Relaxed structures: P4/nmm SnO(001) on C2221 Y3TaO7(010)

4 cells of SnO(001) on 1 of Y3TaO7(010), with [010] along [001]; the film is strained by −1.9% and −2.2% in the plane and +1.7% along its normal. The learned potential PET-MAD placed the film on the substrate, for up to three pairs of terminations. DFT then relaxed up to 6 Å on each side of the interface, with the rest of the substrate held and the rest of the film rigid, and the same atoms of each slab alone.

The strained slab of P4/nmm SnO(001) alone (40 O and 40 Sn atoms), relaxed in r2SCAN+rVV10:
80
Lattice="7.4245 0 0 0 7.4513 0 0 0 35.84" pbc="T T F"
Sn 3.707 1.857 6.957
Sn 7.419 1.857 6.958
Sn 3.707 5.583 6.958
Sn 7.419 5.582 6.957
O 1.851 1.857 8.144
O 5.562 1.857 8.144
O 3.707 3.72 8.136
O 7.419 3.72 8.136
O 1.85 5.583 8.144
O 5.563 5.582 8.144
O 3.707 7.446 8.136
O 7.419 7.445 8.136
Sn 1.851 3.72 9.318
Sn 5.563 3.72 9.318
Sn 1.851 7.446 9.318
Sn 5.563 7.445 9.317
Sn 3.711 1.854 11.893
Sn 7.424 1.854 11.893
Sn 3.711 5.58 11.893
Sn 7.424 5.58 11.893
O 1.855 1.855 13.072
O 5.567 1.855 13.072
O 3.711 3.717 13.069
O 7.424 3.717 13.069
O 1.855 5.581 13.072
O 5.567 5.581 13.072
O 3.711 7.442 13.069
O 7.424 7.442 13.069
Sn 1.856 3.717 14.248
Sn 5.568 3.717 14.248
Sn 1.856 7.443 14.248
Sn 5.568 7.443 14.248
Sn 3.711 1.854 16.743
Sn 7.424 1.854 16.743
Sn 3.711 5.58 16.743
Sn 7.424 5.58 16.743
O 1.855 1.855 17.922
O 5.567 1.855 17.922
O 3.711 3.717 17.919
O 7.424 3.717 17.919
O 1.855 5.581 17.922
O 5.567 5.581 17.922
O 3.711 7.442 17.919
O 7.424 7.442 17.919
Sn 1.856 3.717 19.098
Sn 5.568 3.717 19.098
Sn 1.856 7.443 19.098
Sn 5.568 7.443 19.098
Sn 3.711 1.854 21.593
Sn 7.424 1.854 21.593
Sn 3.711 5.58 21.593
Sn 7.424 5.58 21.593
O 1.855 1.855 22.772
O 5.567 1.855 22.772
O 3.711 3.717 22.768
O 7.424 3.717 22.768
O 1.855 5.581 22.772
O 5.567 5.581 22.772
O 3.711 7.442 22.768
O 7.424 7.442 22.768
Sn 1.856 3.717 23.948
Sn 5.568 3.717 23.948
Sn 1.856 7.443 23.948
Sn 5.568 7.443 23.948
Sn 3.706 1.858 26.548
Sn 7.418 1.858 26.548
Sn 3.706 5.584 26.548
Sn 7.418 5.584 26.548
O 1.848 1.859 27.725
O 5.561 1.859 27.725
O 3.704 3.721 27.722
O 7.417 3.721 27.722
O 1.848 5.585 27.725
O 5.561 5.585 27.725
O 3.704 7.447 27.722
O 7.417 7.447 27.722
Sn 1.849 3.721 28.914
Sn 5.561 3.721 28.914
Sn 1.849 7.447 28.914
Sn 5.561 7.447 28.914
